Relaxed surfaces of CuGaSiSP2 (P31)

Miller indices refer to the conventional cell with roughly a = 6.5 Å, c = 9.2 Å. A slab's termination, or an adsorbate's site, needn't be the most stable one. Unless it was free, the lattice is the bulk crystal's, which may come from another functional.

A (10-10) slab (6 Cu, 6 Ga, 12 P, 6 S and 6 Si atoms), relaxed in r2SCAN+rVV10 with the first 12 atoms held:
36
Lattice="6.4683 0 0 0 9.1105 0 0 0 23.5707" pbc="T T F"
S 2.126 5.361 10.71
Ga 6.464 0.015 10.82
P 0.044 2.328 10.771
Cu 2.174 3.031 10.839
Cu 4.321 6.068 10.794
S 4.233 8.398 10.899
P 3.194 2.231 12.69
Ga 5.393 3.052 12.689
P 5.327 5.365 12.672
Ga 1.079 6.089 12.682
P 1.097 8.402 12.748
Si 3.214 9.069 12.708
P 4.275 8.352 6.626
P 1.997 5.346 7.003
P 6.331 2.168 7.064
Ga 4.086 6.258 7.497
Si 6.002 0.017 7.66
Ga 1.862 3.168 7.719
Cu 3.472 8.906 8.73
Si 1.066 6.015 8.923
P 1.167 8.287 8.898
S 3.386 2.189 9.029
Si 5.429 2.991 8.96
P 5.419 5.251 9.045
P 2.19 5.252 14.544
P 4.345 8.322 14.513
S 0.102 2.289 14.561
Si 2.22 2.982 14.641
Si 4.313 6.032 14.569
Cu 0.074 9.017 14.687
Cu 5.027 3.274 15.889
Cu 0.798 6.302 15.891
Ga 2.768 0.19 16.002
S 5.223 5.473 16.38
P 3.08 2.401 16.553
S 0.934 8.344 16.719

A (10-10) slab (6 Cu, 6 Ga, 12 P, 6 S and 6 Si atoms), relaxed in r2SCAN+rVV10 with the first 12 atoms held:
36
Lattice="6.4683 0 0 0 9.1105 0 0 0 23.6176" pbc="T T F"
S 3.343 2.325 10.942
Si 5.419 2.995 10.92
P 5.414 5.268 10.946
Si 1.07 6.032 10.885
P 1.094 8.305 10.877
Cu 3.208 9.104 10.919
P 0.044 2.328 12.733
S 2.126 5.361 12.672
Ga 6.464 0.015 12.782
Cu 2.174 3.031 12.801
Cu 4.321 6.068 12.756
S 4.233 8.398 12.861
P 3.125 2.454 6.855
S 5.231 5.369 6.931
S 0.965 8.47 7.255
Ga 3.063 0.361 7.635
Cu 5.112 3.232 7.572
Cu 0.665 6.231 7.645
Ga 2.192 3.037 8.886
Ga 4.373 6.003 8.899
P 6.427 2.232 9.064
P 2.118 5.357 9.053
P 4.354 8.329 9.145
Si 6.44 9.076 9.06
P 3.245 2.158 14.584
Ga 5.404 3.018 14.644
P 5.385 5.327 14.585
Ga 1.1 6.13 14.635
P 1.11 8.421 14.712
Si 3.255 8.993 14.724
Si 1.969 3.21 15.977
Si 4.105 6.273 16.042
Cu 6.171 0.206 16.145
S 0.11 2.407 16.612
P 2.187 5.304 16.622
P 4.192 8.388 16.65

A (10-10) slab (6 Cu, 6 Ga, 12 P, 6 S and 6 Si atoms), relaxed in r2SCAN+rVV10 with the first 12 atoms held:
36
Lattice="6.4683 0 0 0 9.1105 0 0 0 23.6176" pbc="T T F"
S 3.343 2.325 10.942
Si 5.419 2.995 10.92
P 5.414 5.268 10.946
Si 1.07 6.032 10.885
P 1.094 8.305 10.877
Cu 3.208 9.104 10.919
P 0.044 2.328 12.733
S 2.126 5.361 12.672
Ga 6.464 0.015 12.782
Cu 2.174 3.031 12.801
Cu 4.321 6.068 12.756
S 4.233 8.398 12.861
P 3.149 2.455 6.867
S 5.214 5.391 6.917
S 0.975 8.469 7.252
Ga 3.075 0.354 7.634
Cu 5.143 3.26 7.562
Cu 0.66 6.22 7.635
Ga 2.201 3.035 8.898
Ga 4.37 6.004 8.907
P 2.115 5.356 9.05
P 6.431 2.228 9.062
P 4.359 8.329 9.148
Si 6.447 9.071 9.059
P 3.202 2.192 14.597
P 5.389 5.305 14.592
Ga 1.097 6.13 14.645
Ga 5.398 2.987 14.664
P 1.108 8.424 14.709
Si 3.246 9.032 14.716
Si 4.065 6.269 15.997
Cu 6.172 0.21 16.149
Si 2.103 3.074 16.29
S 0.096 2.402 16.633
P 2.173 5.287 16.609
P 4.189 8.378 16.623

A (2-1-14) slab (18 Cu, 18 Ga, 36 P, 18 S and 18 Si atoms), relaxed in r2SCAN+rVV10 with the first 36 atoms held:
108
Lattice="11.2034 0 0 0 15.8226 0 0 0 23.6132" pbc="T T F"
P 6.814 2.104 10.831
Si 1.273 3.451 10.816
P 6.883 7.384 10.827
S 10.501 7.516 10.848
Si 8.692 8.735 10.809
Cu 1.24 8.761 10.835
P 3.108 12.704 10.794
Si 1.238 13.969 10.838
P 3.126 2.231 10.86
S 10.69 2.201 10.877
Cu 5.004 3.458 10.855
Ga 8.718 3.477 10.868
P 3.05 7.438 10.908
Ga 4.978 8.755 10.866
P 10.629 12.691 10.922
Cu 4.959 13.999 10.86
Ga 8.711 14.023 10.869
S 6.818 12.636 10.957
Ga 3.116 0.832 12.731
Si 6.875 0.807 12.678
Cu 10.606 0.814 12.717
P 1.282 4.74 12.689
S 4.899 4.872 12.71
Si 3.091 6.091 12.672
Cu 6.841 6.116 12.698
Ga 10.58 6.111 12.728
P 8.709 10.06 12.657
Si 6.84 11.325 12.7
Ga 3.109 11.379 12.732
Cu 10.561 11.355 12.723
P 1.212 15.282 12.693
S 5.088 15.38 12.739
P 8.728 15.41 12.722
P 8.651 4.793 12.77
S 1.216 9.992 12.819
P 5.027 10.047 12.784
P 10.608 2.015 6.707
P 6.831 12.583 6.697
P 3.015 2.033 6.88
P 6.789 7.229 6.947
P 3.093 7.314 6.917
S 10.754 7.508 6.964
P 3.047 12.491 6.957
S 10.368 12.738 7.101
S 6.82 2.012 7.216
Si 1.172 2.973 7.532
Ga 4.961 13.662 7.499
Ga 8.825 3.117 7.561
Ga 8.685 8.299 7.61
Si 1.387 8.381 7.623
Cu 4.95 8.4 7.583
Cu 1.232 13.586 7.649
Si 8.47 13.578 7.623
Cu 4.822 3.086 7.65
Cu 10.593 0.978 8.793
Cu 6.925 11.588 8.802
Ga 3.107 0.922 8.916
Ga 3.116 6.128 8.942
Si 6.831 6.154 8.862
Cu 10.573 6.153 8.894
Si 3.128 11.439 8.864
P 8.725 15.385 8.923
Si 6.809 0.771 8.981
P 1.153 4.733 8.975
S 5.078 4.85 9.006
P 8.708 4.902 8.989
P 1.321 10.07 9.028
P 8.664 10.097 9.043
S 4.966 10.206 8.975
Ga 10.609 11.384 9.001
S 1.192 15.306 9.107
P 4.989 15.344 9.061
P 6.931 2.082 14.52
P 3.109 7.467 14.501
P 6.724 12.685 14.545
Si 1.201 13.93 14.526
S 10.588 2.285 14.571
Ga 5.023 3.41 14.622
Si 8.723 3.469 14.567
S 6.788 7.456 14.647
Si 1.213 8.73 14.642
S 10.615 12.714 14.6
P 3.127 12.799 14.579
P 3.047 2.147 14.678
Cu 1.297 3.66 14.715
P 10.626 7.409 14.655
Ga 8.782 8.83 14.678
Cu 4.936 8.852 14.706
Ga 8.668 14.117 14.731
Cu 4.897 14.182 14.766
Si 3.283 0.295 15.829
Si 6.877 5.662 15.77
Si 6.855 10.938 15.932
Cu 6.931 0.479 16.048
Ga 10.479 0.468 15.983
Ga 3.028 5.725 16.034
Cu 10.631 5.676 16.022
Cu 10.561 10.924 15.986
Ga 2.979 11 16.003
P 1.337 15.164 16.399
P 8.678 4.632 16.456
P 5.071 4.729 16.595
P 1.2 9.745 16.601
P 8.624 10.006 16.694
S 5.031 10.136 16.707
S 1.268 4.677 16.792
P 8.704 15.166 16.794
S 4.983 15.407 16.772

A (10-11) slab (9 Cu, 9 Ga, 18 P, 9 S and 9 Si atoms), relaxed in r2SCAN+rVV10 with the first 18 atoms held:
54
Lattice="6.4683 0 0 3.2341 10.6949 0 0 0 27.2588" pbc="T T F"
P 5.327 0.34 11.842
S 4.233 3.852 11.921
S 3.343 7.444 11.877
Ga 1.079 0.951 12.23
Ga 6.464 4.513 12.234
Si 5.419 8.026 12.209
P 6.513 6.509 13.404
P 5.414 9.949 13.422
P 1.097 2.886 13.498
Si 3.214 3.476 13.812
Cu 2.174 7.072 13.83
Si 7.538 10.632 13.77
S 8.595 9.125 14.941
P 4.328 1.878 14.953
P 3.194 5.421 14.988
Cu 6.442 2.537 15.408
Ga 5.393 6.121 15.417
Cu 4.321 9.683 15.382
P 1.86 3.082 6.891
S 6.595 10.39 6.887
S 7.369 6.786 7.147
Ga 3.816 3.662 7.793
Si 4.992 0.166 7.938
Ga 2.89 7.362 7.933
P 4.352 5.763 8.629
P 3.372 9.493 8.626
P 5.375 2.207 8.687
Si 1.077 2.88 8.864
Cu 5.583 10.043 8.944
Si 6.466 6.386 9.02
S 2.071 1.354 10.157
P 7.524 4.769 10.177
P 6.429 8.338 10.207
Cu 4.251 1.905 10.635
Cu 3.185 5.468 10.561
Ga 8.642 9.047 10.669
S 0.967 0.908 16.749
S 6.566 4.49 16.682
P 5.268 8.077 16.67
Si 2.185 5.102 16.933
Ga 3.198 1.556 16.987
Ga 7.491 8.712 16.982
P 2.229 7.015 18.095
P 3.349 3.625 18.161
P 7.595 10.669 18.24
Si 6.492 0.492 18.734
Si 4.318 7.719 18.697
Cu 5.545 4.139 18.824
Ga 1.53 3.175 19.406
Cu 7.072 6.514 19.41
Cu 6.053 10.09 19.626
S 5.064 6.181 20.021
P 4 9.507 20.026
P 6.166 2.278 20.132

A (11-20) slab (12 Cu, 12 Ga, 24 P, 12 S and 12 Si atoms), relaxed in r2SCAN+rVV10 with the first 24 atoms held:
72
Lattice="9.1105 0 0 0 11.2034 0 0 0 26.0672" pbc="T T F"
S 5.361 0.703 11.343
Cu 3.031 0.597 11.431
Si 2.995 4.329 11.414
P 5.268 4.32 11.438
Ga 3.052 8.087 11.423
P 5.365 8.154 11.441
P 2.328 2.475 12.436
Ga 0.015 2.492 12.503
S 2.325 6.115 12.47
Cu 9.104 6.244 12.518
P 2.231 9.991 12.524
Si 9.069 9.965 12.529
P 8.305 8.096 13.538
Ga 6.089 0.624 13.574
P 8.402 0.574 13.623
Cu 6.068 4.362 13.552
Si 6.032 8.113 13.558
S 8.398 4.386 13.687
S 5.361 6.304 14.577
Si 2.995 9.93 14.648
Ga 3.052 2.486 14.657
P 5.365 2.552 14.676
Cu 3.031 6.199 14.665
P 5.268 9.922 14.673
P 8.51 10.955 7
S 8.685 4.35 7.129
P 8.228 8.745 7.093
Ga 6.485 0.498 7.644
Cu 6.537 4.436 7.653
Si 2.664 9.977 7.829
Si 6.232 8.407 7.907
S 5.431 6.394 8.09
P 5.462 2.557 8.163
P 4.939 10.081 8.209
Cu 3.231 6.279 8.606
Ga 3.221 2.35 8.753
Cu 8.845 0.592 9.125
Si 9.064 4.358 9.157
Ga 9.11 8.067 9.216
P 2.299 8.185 9.188
S 2.138 0.486 9.262
P 2.265 4.396 9.277
Cu 6.06 9.924 10.214
Si 6.084 2.537 10.34
P 8.336 2.487 10.274
P 8.449 6.147 10.374
Ga 6.144 6.198 10.405
S 8.395 9.956 10.489
S 2.372 0.51 15.712
Cu 0.033 0.621 15.735
Ga 0.016 8.105 15.731
P 2.321 8.072 15.665
P 2.261 4.388 15.796
Si 9.104 4.36 15.759
P 8.272 2.5 16.697
Si 5.98 2.492 16.824
P 8.321 6.177 16.79
Cu 5.964 10.108 16.834
Ga 5.98 6.192 16.884
S 8.393 9.969 16.936
P 5.383 8.222 17.769
S 5.415 0.788 17.936
Si 3.052 4.268 17.948
Ga 3.087 8.134 17.902
P 5.304 4.274 17.993
Cu 3.096 0.636 18.126
Cu 0.639 6.092 18.368
Ga 0.472 1.904 18.504
Si 0.615 10.723 18.471
S 2.631 6.091 19.107
P 2.484 2.565 19.251
P 2.41 9.912 19.266
